Relaxed structures from a DFT study of tBuOH adsorbed on bare C54-TiSi2(001)

They can include metastable forms and reference structures, such as a clean host or a free molecule. Learned potentials proposed many of the starting structures, and made any amorphous part.

A slab (C4H10OSi64Ti32), relaxed in r2SCAN+rVV10 with the first 48 atoms held:
111
Lattice="12.5473 0 0 -1.763 12.492 0 0 0 27" pbc="T T F"
Si 4.962 0.254 5
Ti 2.242 0.781 5
Si 12.07 1.307 5
Si 9.447 1.816 5
Ti 6.727 2.342 5
Si 4.008 2.869 5
Si 1.384 3.377 5
Ti 11.212 3.904 5
Si 8.493 4.43 5
Si 5.869 4.939 5
Ti 3.15 5.465 5
Si 0.43 5.992 5
Si 10.354 6.5 5
Ti 7.635 7.027 5
Si 4.915 7.553 5
Si 2.292 8.062 5
Ti -0.428 8.588 5
Si 9.4 9.115 5
Si 6.776 9.623 5
Ti 4.057 10.15 5
Si 1.337 10.676 5
Si -1.286 11.184 5
Ti 8.542 11.711 5
Si 5.822 12.238 5
Ti 0 0 7.127
Si 9.828 0.527 7.127
Si 7.204 1.035 7.127
Ti 4.485 1.562 7.127
Si 1.765 2.088 7.127
Si 11.689 2.596 7.127
Ti 8.97 3.123 7.127
Si 6.25 3.65 7.127
Si 3.627 4.158 7.127
Ti 0.907 4.684 7.127
Si 10.735 5.211 7.127
Si 8.112 5.719 7.127
Ti 5.392 6.246 7.127
Si 2.673 6.773 7.127
Si 0.049 7.281 7.127
Ti 9.877 7.808 7.127
Si 7.157 8.334 7.127
Si 4.534 8.842 7.127
Ti 1.815 9.369 7.127
Si -0.905 9.896 7.127
Si 9.019 10.404 7.127
Ti 6.299 10.931 7.127
Si 3.58 11.457 7.127
Si 0.956 11.965 7.127
Ti 10.763 1.562 9.248
Ti 3.609 7.806 9.247
Ti 0.025 10.929 9.248
Si 3.586 0.489 9.257
Si 0.946 0.981 9.289
Si 8.02 2.141 9.291
Si 5.387 2.649 9.279
Ti 2.692 3.121 9.345
Si 0.001 3.618 9.263
Si 9.918 4.104 9.287
Ti 7.185 4.683 9.251
Si 4.457 5.245 9.332
Si 1.823 5.755 9.253
Ti -0.88 6.246 9.348
Si 8.969 6.744 9.259
Si 6.337 7.226 9.29
Si 0.872 8.386 9.29
Si 10.786 8.879 9.261
Ti 8.089 9.37 9.349
Si 5.391 9.864 9.266
Si 2.761 10.35 9.285
Si 9.838 11.509 9.29
Si 7.209 12.001 9.262
Ti 4.512 12.489 9.333
Ti 8.424 0.829 11.393
Si 5.739 1.477 11.37
Si 3.204 1.581 11.377
Ti 0.533 2.292 11.378
Si 2.17 4.65 11.361
Si -0.346 4.728 11.404
Ti 9.537 5.432 11.381
Ti 1.281 7.074 11.388
Si 11.147 7.775 11.395
Si 8.632 7.853 11.395
Ti 5.928 8.539 11.389
Ti 10.245 10.201 11.388
Si 7.553 10.893 11.396
Si 5.038 10.987 11.401
Ti 2.354 11.657 11.386
Si 11.161 0.381 11.472
Si 10.336 2.74 11.47
Si 7.666 3.512 11.46
Ti 4.866 3.93 11.525
Si 6.793 5.894 11.456
Si 4.011 6.658 11.482
Si 3.176 9.016 11.451
Si 0.445 9.744 11.468
Si -0.381 12.103 11.477
O 5.011 4.051 13.666
H 5.935 4.332 13.763
H 2.678 2.855 14.085
H 4.758 1.496 14.405
H 2.621 4.543 14.626
C 3.004 3.549 14.864
C 4.513 3.563 14.965
C 5.079 2.173 15.198
H 6.171 2.195 15.21
H 2.577 3.223 15.813
H 4.617 5.555 15.788
C 4.994 4.556 16.01
H 6.086 4.59 16.04
H 4.731 1.782 16.155
H 4.642 4.26 16.999

A slab (C4H10OSi64Ti32), relaxed in r2SCAN+rVV10 with the first 48 atoms held:
111
Lattice="12.5473 0 0 -1.763 12.492 0 0 0 27" pbc="T T F"
Si 4.962 0.254 5
Ti 2.242 0.781 5
Si 12.07 1.307 5
Si 9.447 1.816 5
Ti 6.727 2.342 5
Si 4.008 2.869 5
Si 1.384 3.377 5
Ti 11.212 3.904 5
Si 8.493 4.43 5
Si 5.869 4.939 5
Ti 3.15 5.465 5
Si 0.43 5.992 5
Si 10.354 6.5 5
Ti 7.635 7.027 5
Si 4.915 7.553 5
Si 2.292 8.062 5
Ti -0.428 8.588 5
Si 9.4 9.115 5
Si 6.776 9.623 5
Ti 4.057 10.15 5
Si 1.337 10.676 5
Si -1.286 11.184 5
Ti 8.542 11.711 5
Si 5.822 12.238 5
Ti 0 0 7.127
Si 9.828 0.527 7.127
Si 7.204 1.035 7.127
Ti 4.485 1.562 7.127
Si 1.765 2.088 7.127
Si 11.689 2.596 7.127
Ti 8.97 3.123 7.127
Si 6.25 3.65 7.127
Si 3.627 4.158 7.127
Ti 0.907 4.684 7.127
Si 10.735 5.211 7.127
Si 8.112 5.719 7.127
Ti 5.392 6.246 7.127
Si 2.673 6.773 7.127
Si 0.049 7.281 7.127
Ti 9.877 7.808 7.127
Si 7.157 8.334 7.127
Si 4.534 8.842 7.127
Ti 1.815 9.369 7.127
Si -0.905 9.896 7.127
Si 9.019 10.404 7.127
Ti 6.299 10.931 7.127
Si 3.58 11.457 7.127
Si 0.956 11.965 7.127
Ti 6.278 0.001 9.248
Ti -0.877 6.246 9.245
Ti 8.085 9.368 9.248
Si 3.533 0.579 9.288
Si 0.902 1.084 9.282
Ti 10.753 1.561 9.345
Si 8.064 2.055 9.261
Si 5.43 2.543 9.286
Ti 2.698 3.122 9.25
Si -0.028 3.683 9.333
Si 9.887 4.19 9.258
Ti 7.182 4.685 9.349
Si 4.484 5.184 9.258
Si 1.85 5.664 9.294
Si 8.934 6.825 9.289
Si 6.3 7.319 9.261
Ti 3.603 7.809 9.347
Si 0.905 8.304 9.265
Si 10.823 8.789 9.286
Si 5.352 9.948 9.29
Si 2.723 10.44 9.263
Ti 0.026 10.929 9.335
Si 9.887 11.416 9.251
Si 7.244 11.912 9.288
Si 11.261 0.015 11.363
Ti 8.591 0.728 11.377
Si 3.182 1.937 11.446
Si 10.227 3.084 11.375
Si 7.711 3.161 11.401
Ti 5.051 3.871 11.38
Ti 9.338 5.512 11.385
Si 6.656 6.215 11.396
Si 4.142 6.293 11.394
Ti 1.441 6.98 11.39
Ti 5.76 8.642 11.388
Si 3.069 9.331 11.397
Si 0.555 9.427 11.398
Ti 10.417 10.097 11.388
Ti 2.173 11.761 11.393
Si -0.516 12.404 11.382
Si 5.847 1.181 11.469
Ti 0.381 2.372 11.528
Si 2.319 4.326 11.465
Si -0.478 5.093 11.473
Si 11.235 7.451 11.453
Si 8.51 8.181 11.467
Si 7.685 10.537 11.482
Si 4.907 11.314 11.473
O 0.526 2.47 13.67
H 1.317 3.026 13.759
H 10.615 1.552 14.084
H 11.028 3.997 14.441
H 11.818 0.356 14.602
C 11.349 1.308 14.857
C -0.164 2.407 14.971
C 11.745 3.76 15.229
H -0.048 4.55 15.253
H 1.371 1.115 15.769
H 10.826 1.2 15.808
C 0.897 2.068 16.006
H 1.668 2.844 16.04
H 11.224 3.753 16.189
H 0.447 2 16.997

A slab (C4H10OSi64Ti32), relaxed in r2SCAN+rVV10 with the first 48 atoms held:
111
Lattice="12.5473 0 0 -1.763 12.492 0 0 0 27" pbc="T T F"
Si 4.962 0.254 5
Ti 2.242 0.781 5
Si 12.07 1.307 5
Si 9.447 1.816 5
Ti 6.727 2.342 5
Si 4.008 2.869 5
Si 1.384 3.377 5
Ti 11.212 3.904 5
Si 8.493 4.43 5
Si 5.869 4.939 5
Ti 3.15 5.465 5
Si 0.43 5.992 5
Si 10.354 6.5 5
Ti 7.635 7.027 5
Si 4.915 7.553 5
Si 2.292 8.062 5
Ti -0.428 8.588 5
Si 9.4 9.115 5
Si 6.776 9.623 5
Ti 4.057 10.15 5
Si 1.337 10.676 5
Si -1.286 11.184 5
Ti 8.542 11.711 5
Si 5.822 12.238 5
Ti 0 0 7.127
Si 9.828 0.527 7.127
Si 7.204 1.035 7.127
Ti 4.485 1.562 7.127
Si 1.765 2.088 7.127
Si 11.689 2.596 7.127
Ti 8.97 3.123 7.127
Si 6.25 3.65 7.127
Si 3.627 4.158 7.127
Ti 0.907 4.684 7.127
Si 10.735 5.211 7.127
Si 8.112 5.719 7.127
Ti 5.392 6.246 7.127
Si 2.673 6.773 7.127
Si 0.049 7.281 7.127
Ti 9.877 7.808 7.127
Si 7.157 8.334 7.127
Si 4.534 8.842 7.127
Ti 1.815 9.369 7.127
Si -0.905 9.896 7.127
Si 9.019 10.404 7.127
Ti 6.299 10.931 7.127
Si 3.58 11.457 7.127
Si 0.956 11.965 7.127
Ti 2.69 3.122 9.242
Ti 11.662 6.246 9.247
Ti 8.09 9.372 9.247
Ti 6.271 0.001 9.251
Si 3.54 0.577 9.29
Si 0.908 1.061 9.259
Ti 10.758 1.561 9.346
Si 8.048 2.052 9.252
Si 5.421 2.563 9.337
Si -0.035 3.703 9.288
Si 9.875 4.191 9.259
Si 4.487 5.155 9.279
Si 1.859 5.666 9.291
Si 8.934 6.827 9.287
Si 6.29 7.317 9.257
Ti 3.604 7.804 9.34
Si 0.906 8.297 9.26
Si 10.824 8.791 9.289
Si 5.354 9.948 9.284
Si 2.724 10.434 9.266
Ti 0.025 10.928 9.346
Si 9.876 11.42 9.261
Si 7.241 11.916 9.291
Ti 7.186 4.685 9.354
Si 11.277 0.034 11.395
Ti 8.6 0.739 11.391
Si 3.096 1.906 11.437
Ti 0.35 2.373 11.38
Si 10.273 3.096 11.402
Si 7.77 3.177 11.356
Ti 9.356 5.521 11.377
Si 6.696 6.24 11.38
Si 4.158 6.316 11.379
Ti 1.455 6.981 11.389
Ti 5.763 8.641 11.386
Si 3.071 9.311 11.4
Si 0.558 9.406 11.394
Ti 10.418 10.098 11.388
Si 4.948 11.271 11.45
Ti 2.181 11.753 11.389
Si -0.518 12.44 11.396
Si 5.869 1.13 11.489
Ti 4.979 3.857 11.528
Si 2.226 4.299 11.451
Si -0.447 5.074 11.473
Si 11.272 7.429 11.471
Si 8.506 8.199 11.473
Si 7.671 10.555 11.47
H 5.978 2.866 13.633
O 5.428 3.667 13.625
H 3.285 5.114 14.258
H 3.147 2.632 14.543
H 4.777 5.98 14.669
C 4.871 3.849 14.982
C 4.118 5.16 14.961
H 4.508 1.73 15.233
C 3.956 2.673 15.275
H 6.725 4.721 15.659
H 6.627 2.963 15.887
C 6.061 3.898 15.926
H 3.722 5.365 15.956
H 3.526 2.773 16.273
H 5.72 4.04 16.952

A slab (C4H10OSi64Ti32), relaxed in r2SCAN+rVV10 with the first 48 atoms held:
111
Lattice="12.5473 0 0 -1.763 12.492 0 0 0 27" pbc="T T F"
Si 4.962 0.254 5
Ti 2.242 0.781 5
Si 12.07 1.307 5
Si 9.447 1.816 5
Ti 6.727 2.342 5
Si 4.008 2.869 5
Si 1.384 3.377 5
Ti 11.212 3.904 5
Si 8.493 4.43 5
Si 5.869 4.939 5
Ti 3.15 5.465 5
Si 0.43 5.992 5
Si 10.354 6.5 5
Ti 7.635 7.027 5
Si 4.915 7.553 5
Si 2.292 8.062 5
Ti -0.428 8.588 5
Si 9.4 9.115 5
Si 6.776 9.623 5
Ti 4.057 10.15 5
Si 1.337 10.676 5
Si -1.286 11.184 5
Ti 8.542 11.711 5
Si 5.822 12.238 5
Ti 0 0 7.127
Si 9.828 0.527 7.127
Si 7.204 1.035 7.127
Ti 4.485 1.562 7.127
Si 1.765 2.088 7.127
Si 11.689 2.596 7.127
Ti 8.97 3.123 7.127
Si 6.25 3.65 7.127
Si 3.627 4.158 7.127
Ti 0.907 4.684 7.127
Si 10.735 5.211 7.127
Si 8.112 5.719 7.127
Ti 5.392 6.246 7.127
Si 2.673 6.773 7.127
Si 0.049 7.281 7.127
Ti 9.877 7.808 7.127
Si 7.157 8.334 7.127
Si 4.534 8.842 7.127
Ti 1.815 9.369 7.127
Si -0.905 9.896 7.127
Si 9.019 10.404 7.127
Ti 6.299 10.931 7.127
Si 3.58 11.457 7.127
Si 0.956 11.965 7.127
Ti 6.277 0.001 9.248
Ti 2.701 3.124 9.242
Ti 8.087 9.366 9.247
Si 3.533 0.58 9.29
Si 0.905 1.091 9.28
Si 8.065 2.055 9.259
Si 5.427 2.543 9.288
Si -0.029 3.682 9.337
Si 9.893 4.194 9.253
Ti 7.181 4.685 9.346
Si 4.484 5.185 9.259
Si 1.852 5.67 9.289
Ti -0.878 6.245 9.251
Si 8.935 6.822 9.292
Si 6.301 7.317 9.261
Ti 3.604 7.81 9.347
Si 0.905 8.305 9.266
Si 10.823 8.79 9.285
Si 5.353 9.947 9.289
Si 2.723 10.441 9.26
Ti 0.025 10.934 9.34
Si 9.887 11.421 9.257
Si 7.243 11.911 9.287
Ti 10.754 1.561 9.353
Si 11.244 0.006 11.379
Ti 8.583 0.726 11.378
Si 3.166 1.947 11.449
Si 7.666 3.15 11.401
Si 10.168 3.067 11.358
Ti 5.041 3.872 11.38
Si 2.295 4.34 11.437
Ti 9.341 5.508 11.392
Si 6.663 6.212 11.395
Si 4.147 6.297 11.396
Ti 1.449 6.986 11.389
Ti 5.758 8.639 11.388
Si 3.071 9.332 11.394
Si 0.557 9.427 11.4
Ti 10.413 10.098 11.388
Ti 2.174 11.758 11.39
Si -0.528 12.421 11.38
Si 5.839 1.172 11.474
Ti 0.414 2.389 11.53
Si -0.471 5.113 11.486
Si 11.232 7.465 11.451
Si 8.506 8.183 11.47
Si 7.67 10.539 11.473
Si 4.905 11.309 11.47
O -0.036 2.562 13.628
H 11.909 3.324 13.636
H 2.211 1.275 14.256
H 2.171 3.761 14.532
H 0.788 0.305 14.678
C 1.386 1.172 14.963
C 0.541 2.425 14.983
H 0.751 4.566 15.222
C 1.369 3.666 15.266
H 11.307 1.421 15.674
C 11.909 2.293 15.933
H 11.275 3.183 15.893
H 1.801 1.001 15.957
H 1.808 3.602 16.263
H -0.282 2.181 16.958

A slab (C4H10OSi64Ti32), relaxed in rev-vdW-DF2 with the first 48 atoms held:
111
Lattice="12.6175 0 0 -1.7729 12.5619 0 0 0 27.1512" pbc="T T F"
Si 4.99 0.255 5.028
Ti 2.255 0.785 5.028
Si 12.138 1.314 5.028
Si 9.5 1.826 5.028
Ti 6.765 2.355 5.028
Si 4.03 2.885 5.028
Si 1.392 3.396 5.028
Ti 11.275 3.926 5.028
Si 8.541 4.455 5.028
Si 5.902 4.967 5.028
Ti 3.168 5.496 5.028
Si 0.432 6.026 5.028
Si 10.412 6.536 5.028
Ti 7.678 7.066 5.028
Si 4.942 7.595 5.028
Si 2.305 8.107 5.028
Ti -0.43 8.636 5.028
Si 9.453 9.166 5.028
Si 6.814 9.677 5.028
Ti 4.08 10.207 5.028
Si 1.344 10.736 5.028
Si -1.293 11.247 5.028
Ti 8.59 11.777 5.028
Si 5.855 12.306 5.028
Ti 0 0 7.167
Si 9.883 0.53 7.167
Si 7.244 1.041 7.167
Ti 4.51 1.571 7.167
Si 1.775 2.1 7.167
Si 11.755 2.611 7.167
Ti 9.02 3.141 7.167
Si 6.285 3.67 7.167
Si 3.647 4.181 7.167
Ti 0.912 4.71 7.167
Si 10.795 5.24 7.167
Si 8.157 5.751 7.167
Ti 5.422 6.281 7.167
Si 2.688 6.811 7.167
Si 0.049 7.322 7.167
Ti 9.932 7.852 7.167
Si 7.197 8.381 7.167
Si 4.559 8.892 7.167
Ti 1.825 9.421 7.167
Si -0.91 9.951 7.167
Si 9.069 10.462 7.167
Ti 6.334 10.992 7.167
Si 3.6 11.521 7.167
Si 0.961 12.032 7.167
Ti 6.313 0.001 9.3
Si 3.56 0.577 9.337
Si 0.904 1.084 9.337
Si 8.112 2.075 9.313
Si 5.455 2.56 9.335
Ti 2.714 3.138 9.304
Si 9.938 4.208 9.311
Si 4.513 5.219 9.311
Si 1.853 5.699 9.343
Ti -0.883 6.282 9.296
Si 8.99 6.86 9.338
Si 6.332 7.353 9.314
Si 0.914 8.358 9.318
Si 10.876 8.842 9.336
Ti 8.131 9.421 9.3
Si 5.389 9.999 9.339
Si 2.735 10.493 9.316
Si 9.945 11.488 9.305
Si 7.278 11.982 9.338
Ti 10.814 1.57 9.387
Si -0.021 3.7 9.383
Ti 7.222 4.712 9.393
Ti 3.623 7.852 9.392
Ti 0.026 10.99 9.378
Si 11.325 0.04 11.43
Ti 8.635 0.742 11.431
Si 10.295 3.083 11.443
Ti 5.067 3.896 11.434
Ti 9.4 5.538 11.44
Ti 1.44 7.027 11.443
Ti 5.798 8.68 11.443
Ti 10.466 10.163 11.442
Ti 2.199 11.82 11.448
Si -0.502 12.454 11.449
Si 5.873 1.197 11.532
Si 3.21 1.932 11.51
Si 7.75 3.203 11.466
Si 2.314 4.361 11.528
Si -0.464 5.117 11.535
Si 6.701 6.227 11.462
Si 4.155 6.345 11.459
Si 11.285 7.503 11.516
Si 8.571 8.219 11.529
Si 3.092 9.362 11.463
Si 0.548 9.502 11.464
Si 7.702 10.612 11.538
Si 4.96 11.365 11.533
Ti 0.387 2.377 11.581
O 0.579 2.484 13.727
H 1.4 3.021 13.796
H 10.677 1.717 14.16
H 11.261 4.149 14.529
H 11.814 0.435 14.66
C 11.407 1.421 14.928
C -0.103 2.454 15.042
C 11.964 3.849 15.32
H 0.158 4.592 15.357
H 1.364 1.051 15.811
H 10.881 1.337 15.89
C 0.95 2.037 16.064
H 1.774 2.767 16.099
H 11.438 3.864 16.286
H 0.504 1.985 17.068

A slab (C4H10OSi64Ti32), relaxed in vdW-DF2 with the first 48 atoms held:
111
Lattice="12.8861 0 0 -1.8106 12.8293 0 0 0 27.729" pbc="T T F"
Si 5.096 0.261 5.135
Ti 2.303 0.802 5.135
Si 12.396 1.342 5.135
Si 9.702 1.865 5.135
Ti 6.909 2.405 5.135
Si 4.116 2.946 5.135
Si 1.421 3.468 5.135
Ti 11.515 4.009 5.135
Si 8.722 4.55 5.135
Si 6.028 5.072 5.135
Ti 3.235 5.613 5.135
Si 0.442 6.154 5.135
Si 10.634 6.676 5.135
Ti 7.841 7.217 5.135
Si 5.048 7.757 5.135
Si 2.354 8.28 5.135
Ti -0.44 8.82 5.135
Si 9.654 9.361 5.135
Si 6.959 9.883 5.135
Ti 4.166 10.424 5.135
Si 1.373 10.964 5.135
Si -1.321 11.486 5.135
Ti 8.773 12.027 5.135
Si 5.979 12.568 5.135
Ti 0 0 7.319
Si 10.093 0.541 7.319
Si 7.399 1.063 7.319
Ti 4.606 1.604 7.319
Si 1.813 2.144 7.319
Si 12.005 2.666 7.319
Ti 9.212 3.207 7.319
Si 6.419 3.749 7.319
Si 3.725 4.27 7.319
Ti 0.931 4.811 7.319
Si 11.025 5.352 7.319
Si 8.331 5.873 7.319
Ti 5.538 6.415 7.319
Si 2.745 6.956 7.319
Si 0.05 7.478 7.319
Ti 10.144 8.019 7.319
Si 7.35 8.559 7.319
Si 4.656 9.081 7.319
Ti 1.864 9.622 7.319
Si -0.929 10.163 7.319
Si 9.262 10.685 7.319
Ti 6.469 11.226 7.319
Si 3.677 11.766 7.319
Si 0.982 12.288 7.319
Si 10.051 4.37 9.425
Si 3.654 0.545 9.461
Ti 10.995 1.647 9.545
Si 8.224 2.203 9.517
Si 5.628 2.602 9.539
Ti 2.801 3.205 9.516
Si 0.131 3.685 9.473
Si 4.608 5.401 9.476
Si 1.803 5.86 9.543
Si 9.15 7.056 9.493
Si 6.512 7.391 9.515
Ti 3.689 8.028 9.509
Si 11.101 9.033 9.464
Si 5.656 10.13 9.495
Si 2.681 10.688 9.485
Si 10.21 11.756 9.451
Si 7.277 12.337 9.474
Si 0.87 1.058 9.57
Ti 7.398 4.782 9.577
Ti 11.975 6.387 9.584
Si 0.946 8.586 9.564
Ti 8.299 9.657 9.572
Ti 0.003 11.229 9.569
Ti 4.617 12.786 9.614
Si 11.417 3.77 11.347
Si 4.145 10.28 11.349
Si 8.867 12.327 11.398
Ti 4.901 3.981 11.528
Ti 8.488 0.765 11.62
Si 3.256 1.651 11.584
Ti 9.632 5.756 11.612
Si 4.086 6.558 11.627
Ti 6.144 8.711 11.626
Ti 10.677 10.431 11.575
Ti 2.231 12.052 11.626
Si 2.294 4.7 11.657
Si 6.58 6.093 11.717
Ti 1.314 7.163 11.684
Si 11.529 7.997 11.659
Si 9.026 8.269 11.749
Si 0.745 9.759 11.724
Si -0.727 12.715 11.706
Ti 0.735 2.503 11.798
Si 8.827 3.303 11.758
Si 5.708 1.531 11.861
Si 8.1 10.279 12.522
Si -0.787 5.874 12.555
Si 4.67 12.299 12.654
H 11.686 0.843 14.038
O 0.687 2.741 13.966
H 1.256 3.496 14.2
H 10.933 2.408 14.408
C 11.572 1.615 14.801
H 1.111 0.289 14.981
C 0.049 2.167 15.228
C 0.99 1.067 15.737
H 11.077 1.166 15.665
H 12.173 4.124 15.799
H 1.975 1.476 15.977
C -0.087 3.333 16.217
H 0.892 3.75 16.471
H 0.577 0.612 16.64
H 12.339 2.979 17.142

A slab (C4H10OSi64Ti32), relaxed in optB88-vdW with the first 48 atoms held:
111
Lattice="12.6778 0 0 -1.7814 12.6219 0 0 0 27.2808" pbc="T T F"
Si 5.014 0.257 5.052
Ti 2.265 0.789 5.052
Si 12.195 1.321 5.052
Si 9.545 1.835 5.052
Ti 6.797 2.366 5.052
Si 4.05 2.899 5.052
Si 1.398 3.412 5.052
Ti 11.329 3.945 5.052
Si 8.581 4.476 5.052
Si 5.93 4.99 5.052
Ti 3.183 5.522 5.052
Si 0.434 6.054 5.052
Si 10.462 6.568 5.052
Ti 7.714 7.1 5.052
Si 4.966 7.632 5.052
Si 2.316 8.146 5.052
Ti -0.433 8.677 5.052
Si 9.498 9.21 5.052
Si 6.847 9.723 5.052
Ti 4.099 10.256 5.052
Si 1.351 10.787 5.052
Si -1.299 11.3 5.052
Ti 8.631 11.833 5.052
Si 5.883 12.365 5.052
Ti 0 0 7.201
Si 9.93 0.532 7.201
Si 7.279 1.046 7.201
Ti 4.532 1.578 7.201
Si 1.783 2.11 7.201
Si 11.811 2.623 7.201
Ti 9.063 3.156 7.201
Si 6.315 3.688 7.201
Si 3.665 4.201 7.201
Ti 0.916 4.733 7.201
Si 10.847 5.265 7.201
Si 8.196 5.779 7.201
Ti 5.448 6.311 7.201
Si 2.701 6.843 7.201
Si 0.049 7.357 7.201
Ti 9.98 7.889 7.201
Si 7.231 8.421 7.201
Si 4.581 8.934 7.201
Ti 1.834 9.466 7.201
Si -0.914 9.999 7.201
Si 9.113 10.512 7.201
Ti 6.364 11.045 7.201
Si 3.617 11.576 7.201
Si 0.966 12.089 7.201
Si 3.57 0.564 9.341
Si 8.126 2.143 9.339
Si 5.463 2.558 9.348
Si 10.021 4.175 9.336
Ti -0.87 6.304 9.312
Si 9.04 6.868 9.344
Si 2.762 10.514 9.332
Si 10.082 11.522 9.34
Si 7.183 12.139 9.324
Ti 4.551 12.62 9.342
Si 0.89 1.088 9.415
Ti 10.878 1.57 9.403
Ti 2.727 3.15 9.359
Si 0 3.705 9.414
Ti 7.253 4.747 9.397
Si 4.552 5.221 9.351
Si 1.878 5.737 9.365
Si 6.39 7.373 9.381
Ti 3.667 7.863 9.438
Si 0.932 8.4 9.35
Si 10.938 8.858 9.379
Si 5.436 10.062 9.441
Ti 0.025 11.036 9.429
Ti 8.174 9.482 9.476
Si 8.675 11.993 11.227
Ti 5.102 3.827 11.439
Ti 9.559 5.496 11.438
Ti 2.108 11.805 11.427
Ti 8.401 0.85 11.468
Si 3.219 1.752 11.471
Si 10.383 2.995 11.456
Si 7.862 3.387 11.488
Si 2.274 4.496 11.538
Si -0.438 5.138 11.54
Si 6.775 6.203 11.534
Si 4.189 6.269 11.53
Ti 1.471 7.074 11.463
Ti 5.781 8.668 11.503
Si 3.136 9.431 11.484
Si 0.597 9.529 11.5
Ti 10.542 10.18 11.504
Si -0.748 12.504 11.507
Si 5.69 1.081 11.61
Ti 0.533 2.481 11.644
Si 11.457 7.531 11.567
Si 8.946 7.963 11.559
Si 4.879 11.423 11.678
Si 7.926 9.941 12.263
H 10.96 1.186 13.813
O 0.524 2.606 13.784
H 1.119 3.359 13.975
H 12.298 0.19 14.421
H 10.81 3.636 14.453
C 11.625 1.018 14.671
C -0.27 2.278 15.004
C 11.491 3.462 15.294
H 11.011 0.731 15.533
H -0.606 4.378 15.465
H 1.42 1.222 15.853
C 0.739 2.037 16.121
H 10.894 3.262 16.193
H 1.331 2.942 16.319
H 0.218 1.769 17.048

The free adsorbate (C4H10O), relaxed in optB88-vdW:
15
C4H10O
C -0.406 1.468 0
C -0.148 -0.024 -0.183
C -0.567 -0.809 1.063
C 1.32 -0.288 -0.527
O -0.986 -0.41 -1.302
H 0.186 1.863 0.833
H -1.467 1.647 0.207
H -0.136 2.014 -0.911
H -1.627 -0.638 1.28
H -0.414 -1.886 0.912
H 0.023 -0.506 1.937
H 1.492 -1.36 -0.693
H 1.598 0.251 -1.439
H 1.981 0.034 0.287
H -0.849 -1.357 -1.463
